Relaxed structures from a DFT study of gaseous Se(OH)(OiPr); name: hydroxo(isopropoxo)selenium

They can include metastable forms and fragments. An ion may have rearranged or come apart. Learned potentials proposed many of the starting structures.

The neutral form of Se(OH)(OiPr) (3 C, 8 H, 2 O and 1 Se atoms, singlet), relaxed in ωB97X-D3(BJ):
14
pbc="F F F"
Se 1.638 0.867 1.665
O 1.265 2.575 1.301
H 0.751 2.925 2.042
C 0.694 -1.339 -0.69
C -0.063 -0.096 -0.246
C -1.563 -0.198 -0.473
O 0.115 0.116 1.177
H 0.571 -1.501 -1.772
H 1.77 -1.234 -0.483
H 0.316 -2.226 -0.157
H 0.328 0.79 -0.775
H -2.068 0.717 -0.131
H -1.779 -0.341 -1.543
H -1.976 -1.054 0.084

The cation of Se(OH)(OiPr) (3 C, 8 H, 2 O and 1 Se atoms, charge +1, doublet), relaxed in ωB97X-D3(BJ):
14
pbc="F F F"
Se 1.325 0.535 2.105
O 2.076 1.492 0.877
H 2.892 1.925 1.19
C 0.49 -1.041 -0.722
C -0.33 0.103 -0.168
C -1.827 -0.038 -0.316
O -0.114 0.152 1.342
H 0.318 -1.097 -1.808
H 1.57 -0.89 -0.57
H 0.181 -1.998 -0.276
H 0.021 1.077 -0.536
H -2.358 0.794 0.165
H -2.068 -0.024 -1.39
H -2.178 -0.991 0.107

The anion of Se(OH)(OiPr) (3 C, 8 H, 2 O and 1 Se atoms, charge -1, doublet), relaxed in ωB97X-D3(BJ):
14
pbc="F F F"
Se -0.889 2.345 0.147
O -2.513 3.417 -0.238
H -3.235 2.838 0.03
C 1.559 -0.984 0.845
C 0.33 -0.286 0.25
C -0.165 -1.017 -1.006
O 0.641 1.042 -0.033
H 2.391 -0.966 0.12
H 1.89 -0.452 1.752
H 1.345 -2.035 1.11
H -0.49 -0.335 1.005
H -1.054 -0.501 -1.402
H -0.429 -2.07 -0.796
H 0.618 -0.996 -1.784
